Relaxed crystal structures

Li6NIBr2 (C2/m), relaxed in r2SCAN:
{"group": "C2/m", "cell": {"a": 8.533, "b": 8.346, "c": 6.765, "beta": 124.14}, "sites": [["Li", "4i", 0.1188, 0, 0.8287], ["Li", "8j", 0.1565, 0.1673, 0.2181], ["N", "2a", 0, 0, 0], ["I", "2b", 0, 0.5, 0], ["Br", "4h", 0, 0.2298, 0.5]]}

Li5MnN4 (Pmmn), relaxed in r2SCAN:
{"group": "Pmmn", "origin": 2, "cell": {"a": 6.435, "b": 6.338, "c": 4.796}, "sites": [["Mn", "2a", 0.25, 0.25, 0.28], ["N", "4e", 0.25, 0.0285, 0.0854], ["N", "4f", 0.03, 0.25, 0.4735], ["Li", "2b", 0.25, 0.75, 0.3174], ["Li", "8g", 0.9517, 0.9927, 0.2436]]}

Li5MnN4 (I-42m), relaxed in r2SCAN:
{"group": "I-42m", "cell": {"a": 4.554, "c": 8.983}, "sites": [["Mn", "2a", 0, 0, 0], ["Li", "2b", 0, 0, 0.5], ["Li", "4d", 0, 0.5, 0.25], ["Li", "4e", 0, 0, 0.2656], ["N", "8i", 0.2108, 0.2108, 0.1148]]}

Li5AlO4 (I-42m), relaxed in r2SCAN:
{"group": "I-42m", "cell": {"a": 4.39, "c": 9.072}, "sites": [["Al", "2a", 0, 0, 0], ["Li", "2b", 0, 0, 0.5], ["Li", "4d", 0, 0.5, 0.25], ["Li", "4e", 0, 0, 0.2683], ["O", "8i", 0.2252, 0.2252, 0.1266]]}

Li9Ta3N8 (P-3m1), relaxed in r2SCAN:
{"group": "P-3m1", "cell": {"a": 6.286, "c": 5.352}, "sites": [["Li", "1a", 0, 0, 0], ["Ta", "3e", 0.5, 0, 0], ["N", "6i", 0.1765, 0.8235, 0.217], ["N", "2d", "1/3", "2/3", 0.7829], ["Li", "6i", 0.1581, 0.8419, 0.6347], ["Li", "2d", "1/3", "2/3", 0.3892]]}
